Relaxed structures: Fm-3m Na2Se(110) on Pnma Ca3AsN(100)

2 cells of Na2Se(110) on 1 of Ca3AsN(100), with [001] along [001]; the film is strained by −0.3% and −0.5% in the plane and +0.3% along its normal. The learned potential PET-MAD placed the film on the substrate, for up to three pairs of terminations. DFT then relaxed up to 6 Å on each side of the interface, with the rest of the substrate held and the rest of the film rigid, and the same atoms of each slab alone.

The interface (14 As, 42 Ca, 14 N, 32 Na and 16 Se atoms), relaxed in r2SCAN+rVV10:
118
Lattice="6.6993 0 0 0 9.4959 0 0 0 53.76" pbc="T T F"
Ca 1.332 4.791 6.678
Ca 1.332 9.459 6.676
N 3.221 4.778 7.833
Ca 3.675 7.122 7.789
N 3.221 9.465 7.832
Ca 3.407 2.374 7.87
As 0.198 2.375 7.973
As 0.127 7.126 8.048
Ca 5.29 0.105 9.183
Ca 5.29 4.642 9.184
Ca 1.936 4.881 9.794
Ca 1.935 9.361 9.792
As 3.398 2.375 11.091
Ca 0.187 2.374 11.159
N 6.686 4.754 11.169
Ca 6.471 7.122 11.161
N 6.686 9.49 11.169
As 3.365 7.123 11.284
Ca 4.825 0.17 12.618
Ca 4.825 4.578 12.618
Ca 1.475 4.918 13.017
Ca 1.475 9.326 13.017
As 6.693 2.374 14.405
N 3.35 0 14.49
Ca 3.116 2.374 14.52
N 3.35 4.748 14.49
Ca 3.583 7.122 14.461
As 0.006 7.122 14.576
Ca 5.224 0.17 15.963
Ca 5.224 4.578 15.963
Ca 1.874 4.918 16.363
Ca 1.874 9.326 16.363
As 3.356 2.374 17.75
N 0 0 17.836
N 0 4.748 17.836
Ca 6.466 7.122 17.806
Ca 0.234 2.374 17.865
As 3.343 7.122 17.921
Ca 4.825 0.17 19.309
Ca 4.825 4.578 19.309
Ca 1.475 4.918 19.708
Ca 1.475 9.326 19.708
As 6.693 2.374 21.095
N 3.35 0 21.181
Ca 3.116 2.374 21.21
N 3.35 4.748 21.181
Ca 3.583 7.122 21.151
As 0.006 7.122 21.267
Ca 5.224 0.17 22.654
Ca 5.224 4.578 22.654
Ca 1.874 4.918 23.053
Ca 1.874 9.326 23.053
As 3.341 2.373 24.376
N 0 0.004 24.522
Ca 0.259 2.374 24.509
N 0 4.743 24.523
Ca 6.47 7.122 24.517
As 3.35 7.122 24.581
Ca 4.786 0.235 25.933
Ca 4.783 4.511 25.929
Ca 1.416 4.881 26.438
Ca 1.418 9.362 26.433
As 6.622 2.372 27.676
Ca 3.528 7.12 27.691
N 3.403 0.021 27.834
N 3.405 4.725 27.831
As 6.692 7.122 27.913
Ca 2.988 2.373 27.951
Ca 5.172 0.113 29.192
Ca 5.181 4.634 29.183
Na 1.799 9.087 29.634
Na 1.82 5.135 29.659
Se 3.762 7.122 30.85
Se 3.846 2.384 30.872
Na 3.674 0.005 32.364
Na 3.88 4.757 32.391
Na 5.754 7.165 32.756
Na 5.725 2.341 32.897
Na 1.968 2.415 32.914
Se 0.559 0.001 33.001
Se 0.473 4.758 32.998
Na 2.001 7.092 33.042
Na 2.186 0.001 35.377
Na 5.536 0.001 35.377
Se 3.861 2.375 35.377
Na 2.186 4.749 35.377
Na 5.536 4.749 35.377
Se 3.861 7.123 35.377
Se 0.511 0.001 37.765
Na 2.186 2.375 37.765
Na 5.536 2.375 37.765
Se 0.511 4.749 37.765
Na 2.186 7.123 37.765
Na 5.536 7.123 37.765
Na 2.186 0.001 40.154
Na 5.536 0.001 40.154
Se 3.861 2.375 40.154
Na 2.186 4.749 40.154
Na 5.536 4.749 40.154
Se 3.861 7.123 40.154
Se 0.511 0.001 42.543
Na 2.186 2.375 42.543
Na 5.536 2.375 42.543
Se 0.511 4.749 42.543
Na 2.186 7.123 42.543
Na 5.536 7.123 42.543
Na 2.163 0.001 44.915
Na 5.546 0.001 44.91
Na 2.163 4.749 44.915
Na 5.546 4.749 44.91
Se 3.858 2.376 44.995
Se 3.858 7.123 44.995
Se 0.503 0.001 47.249
Na 2.043 2.377 47.248
Na 5.664 2.377 47.249
Se 0.503 4.749 47.249
Na 2.043 7.125 47.248
Na 5.664 7.125 47.249

The strained slab of Fm-3m Na2Se(110) alone (32 Na and 16 Se atoms), relaxed in r2SCAN+rVV10:
48
Lattice="6.6993 0 0 0 9.4959 0 0 0 30.24" pbc="T T F"
Se 3.854 2.362 6.83
Na 2.31 4.734 6.832
Na 5.388 4.74 6.836
Se 3.848 7.111 6.83
Na 2.313 9.489 6.835
Na 5.388 9.482 6.833
Se 0.506 4.736 9.092
Se 0.505 9.483 9.092
Na 2.194 2.36 9.169
Na 5.518 2.362 9.166
Na 2.19 7.108 9.168
Na 5.513 7.11 9.167
Se 3.857 2.36 11.537
Na 2.183 4.734 11.537
Na 5.532 4.734 11.537
Se 3.857 7.108 11.537
Na 2.183 9.482 11.537
Na 5.532 9.482 11.537
Na 2.183 2.36 13.926
Na 5.532 2.36 13.926
Se 0.508 4.734 13.926
Na 2.183 7.108 13.926
Na 5.532 7.108 13.926
Se 0.508 9.482 13.926
Se 3.857 2.36 16.315
Na 2.183 4.734 16.315
Na 5.532 4.734 16.315
Se 3.857 7.108 16.315
Na 2.183 9.482 16.315
Na 5.532 9.482 16.315
Na 2.183 2.36 18.704
Na 5.532 2.36 18.704
Se 0.508 4.734 18.704
Na 2.183 7.108 18.704
Na 5.532 7.108 18.704
Se 0.508 9.482 18.704
Na 2.159 4.734 21.075
Na 5.543 4.734 21.071
Na 2.159 9.482 21.075
Na 5.543 9.482 21.071
Se 3.854 2.36 21.156
Se 3.854 7.108 21.156
Na 2.039 2.362 23.408
Na 5.66 2.362 23.41
Se 0.5 4.734 23.41
Na 2.039 7.109 23.408
Na 5.66 7.11 23.41
Se 0.5 9.482 23.41

The interface (14 As, 42 Ca, 14 N, 32 Na and 16 Se atoms), relaxed in r2SCAN+rVV10:
118
Lattice="6.6993 0 0 0 9.4959 0 0 0 56" pbc="T T F"
Ca 5.583 0.003 7.298
Ca 1.184 4.774 7.384
N 3.674 9.48 8.441
Ca 3.209 2.331 8.477
N 3.094 4.74 8.511
Ca 3.469 7.116 8.51
As 0.074 2.322 8.704
As 0.004 7.115 8.73
Ca 5.177 4.609 9.898
Ca 1.653 9.379 10.104
Ca 4.991 0.146 10.308
Ca 1.873 4.861 10.489
As 3.349 2.382 11.799
Ca 6.502 7.112 11.844
Ca 0.226 2.372 11.884
N 6.664 4.745 11.888
As 3.325 7.176 11.919
N 0.008 9.489 11.902
Ca 4.825 0.17 13.332
Ca 4.825 4.578 13.332
Ca 1.475 4.918 13.731
Ca 1.475 9.326 13.731
As 6.693 2.374 15.118
N 3.35 0 15.204
Ca 3.116 2.374 15.233
N 3.35 4.748 15.204
Ca 3.583 7.122 15.174
As 0.006 7.122 15.29
Ca 5.224 0.17 16.677
Ca 5.224 4.578 16.677
Ca 1.874 4.918 17.076
Ca 1.874 9.326 17.076
N 0 0 18.549
As 3.356 2.374 18.463
N 0 4.748 18.549
Ca 6.466 7.122 18.52
Ca 0.234 2.374 18.578
As 3.343 7.122 18.635
Ca 4.825 0.17 20.022
Ca 4.825 4.578 20.022
Ca 1.475 4.918 20.421
Ca 1.475 9.326 20.421
As 6.693 2.374 21.808
N 3.35 0 21.894
Ca 3.116 2.374 21.923
N 3.35 4.748 21.894
Ca 3.583 7.122 21.865
As 0.006 7.122 21.98
Ca 5.224 0.17 23.367
Ca 5.224 4.578 23.367
Ca 1.874 4.918 23.766
Ca 1.874 9.326 23.766
As 3.374 2.291 25.142
Ca 6.455 7.128 25.155
N 0.006 9.489 25.233
Ca 0.223 2.384 25.306
N 0.017 4.758 25.262
As 3.37 7.131 25.258
Ca 4.684 4.64 26.482
Ca 1.724 9.278 26.803
Ca 5.105 0.148 27.091
Ca 1.39 4.936 27.35
Ca 3.163 2.403 28.442
N 3.52 4.772 28.387
N 3.182 0.025 28.464
As 0.043 2.306 28.638
Ca 3.595 7.165 28.568
As 6.697 7.145 28.866
Ca 5.28 4.617 29.749
Ca 1.497 9.444 29.92
Na 5.209 1.736 31.725
Na 1.764 6.472 31.805
Na 5.181 7.08 32.052
Se 3.741 4.408 32.173
Se 3.252 9.134 32.195
Na 1.96 2.274 32.292
Se 0.134 2.03 34.425
Se 0.134 6.784 34.414
Na 5.249 4.395 34.511
Na 1.894 4.487 34.517
Na 1.729 9.121 34.537
Na 5.078 9.195 34.498
Na 1.815 2.044 36.882
Na 5.165 2.044 36.882
Se 3.49 4.418 36.882
Na 1.815 6.792 36.882
Na 5.165 6.792 36.882
Se 3.49 9.166 36.882
Se 0.141 2.044 39.271
Na 1.815 4.418 39.271
Na 5.165 4.418 39.271
Se 0.141 6.792 39.271
Na 1.815 9.166 39.271
Na 5.165 9.166 39.271
Na 1.815 2.044 41.66
Na 5.165 2.044 41.66
Se 3.49 4.418 41.66
Na 1.815 6.792 41.66
Na 5.165 6.792 41.66
Se 3.49 9.166 41.66
Se 0.141 2.044 44.049
Na 1.815 4.418 44.049
Na 5.165 4.418 44.049
Se 0.141 6.792 44.049
Na 1.815 9.166 44.049
Na 5.165 9.166 44.049
Na 1.792 2.044 46.42
Na 5.176 2.044 46.416
Na 1.792 6.792 46.42
Na 5.176 6.792 46.416
Se 3.487 4.419 46.501
Se 3.487 9.166 46.501
Se 0.133 2.044 48.755
Na 1.672 4.42 48.753
Na 5.293 4.42 48.755
Se 0.133 6.792 48.755
Na 1.672 9.168 48.753
Na 5.293 9.168 48.755
